Relaxed structures: Al0.75Ga0.25As/AlAs0.375P0.625 on Al0.75Ga0.25As(001)

Each layer is strained to the substrate's lattice, and an alloy is one quasirandom cell.

Bulk AlAs0.375P0.625, strained in its (001) plane (AlAs0.375P0.625), relaxed in r2SCAN+rVV10:
{"group": "Pm", "cell": {"a": 8.007, "b": 8.007, "c": 10.818, "beta": 90.0}, "sites": [["Al", "1a", 0.2439, 0, 0.8103], ["Al", "1a", 0.2498, 0, 0.3126], ["Al", "1a", 0.7504, 0, 0.3061], ["Al", "1a", 0.7559, 0, 0.8085], ["Al", "1b", 0.2439, 0.5, 0.3168], ["Al", "1b", 0.2496, 0.5, 0.8143], ["Al", "1b", 0.7504, 0.5, 0.8125], ["Al", "1b", 0.756, 0.5, 0.3102], ["Al", "2c", 0.5006, 0.2504, 0.5702], ["Al", "2c", 0.5057, 0.2561, 0.0611], ["Al", "2c", 0.9945, 0.2504, 0.057], ["Al", "2c", 0.9992, 0.256, 0.5661], ["As", "1a", 0.5016, 0, 0.9352], ["As", "1a", 0.5021, 0, 0.4398], ["As", "1a", 0.998, 0, 0.44], ["As", "1b", 0.502, 0.5, 0.4395], ["As", "2c", 0.2483, 0.2519, 0.1849], ["P", "1a", 0.9982, 0, 0.9354], ["P", "1b", 0.5018, 0.5, 0.9349], ["P", "1b", 0.998, 0.5, 0.4398], ["P", "1b", 0.9983, 0.5, 0.9352], ["P", "2c", 0.2481, 0.2518, 0.69], ["P", "2c", 0.7518, 0.2518, 0.6897], ["P", "2c", 0.7519, 0.2518, 0.1854]]}

A superlattice of the two layers (43 Al, 35 As, 5 Ga and 13 P atoms), relaxed in r2SCAN:
96
Lattice="8.0073 0 0 0 8.0073 0 0 0 33.2182" pbc="T T T"
Ga 4.014 4.006 0.749
Al 7.995 4.041 0.72
Al 7.995 7.97 0.723
Al 4.014 8.003 0.755
As 1.991 4.01 2.14
As 1.994 8 2.138
As 6.014 4.01 2.163
As 6.012 8 2.161
Al 1.994 2.001 3.546
Al 6.013 2.001 3.561
Al 2.001 6.006 3.561
Al 6.005 6.006 3.574
As 0.004 2.002 4.972
As 4 2.002 4.957
As 0.002 6.004 4.977
As 4.001 6.005 4.974
Al 0.003 0.002 6.382
Ga 4.003 0.004 6.385
Al 0.002 4.001 6.382
Ga 4.003 3.999 6.385
As 2.001 0.001 7.797
As 2 4.003 7.795
As 6.008 4.005 7.795
As 6.008 8.005 7.797
Al 2.005 2.004 9.2
Ga 6.003 2.003 9.209
Al 2.005 6.004 9.203
Al 6.002 6.004 9.211
As 0.007 2.001 10.616
As 3.998 1.998 10.618
As 0.004 6.006 10.616
As 4 6.008 10.617
Al 0.004 0.001 12.028
Al 0.004 4.003 12.025
Ga 4.001 4.003 12.029
Al 4.001 8.006 12.032
As 6.006 0.002 13.43
As 6.009 4.001 13.431
As 2.003 0.003 13.452
As 2 4.001 13.454
Al 5.998 2.001 14.841
Al 6.005 6.006 14.831
Al 2.01 2.002 14.874
Al 2.004 6.006 14.863
As 4.021 2.002 16.281
As 7.991 2.003 16.258
As 4.021 6.006 16.259
As 7.991 6.005 16.256
Al 7.96 0 17.666
Al 4.053 4.016 17.683
Al 7.96 4.004 17.667
Al 4.053 7.996 17.683
As 1.996 4.012 19.032
P 6.014 4.012 19.043
As 1.995 7.999 19.031
P 6.014 8 19.042
Al 2 2.002 20.417
Al 6.009 2.002 20.352
Al 1.96 6.006 20.449
Al 6.045 6.006 20.383
As 4.02 2.002 21.79
As 7.992 2.002 21.791
As 4.018 6.006 21.784
P 7.991 6.006 21.774
Al 8.001 4.055 23.144
Al 8.001 7.957 23.144
Al 4.009 4.008 23.192
Al 4.009 8.003 23.192
P 1.986 4.019 24.482
P 6.021 4.019 24.479
P 1.986 7.992 24.482
P 6.021 7.992 24.479
Al 1.953 2.002 25.779
Al 6.053 2.002 25.76
Al 1.998 6.006 25.822
Al 6.009 6.006 25.803
As 4.016 2.002 27.128
P 7.993 2.002 27.127
P 4.017 6.006 27.123
P 7.994 6.006 27.126
Al 7.963 4.007 28.437
Al 7.964 8.004 28.439
Al 4.048 4.054 28.483
Al 4.049 7.957 28.483
As 1.986 4.021 29.819
P 6.022 4.02 29.821
As 1.987 7.99 29.821
P 6.021 7.991 29.823
Al 6.009 2.003 31.118
Al 1.998 2.003 31.194
Al 1.945 6.004 31.246
Al 6.059 6.004 31.17
As 4.023 1.998 32.559
As 7.986 2.002 32.567
As 4.021 6.008 32.557
P 7.985 6.006 32.582
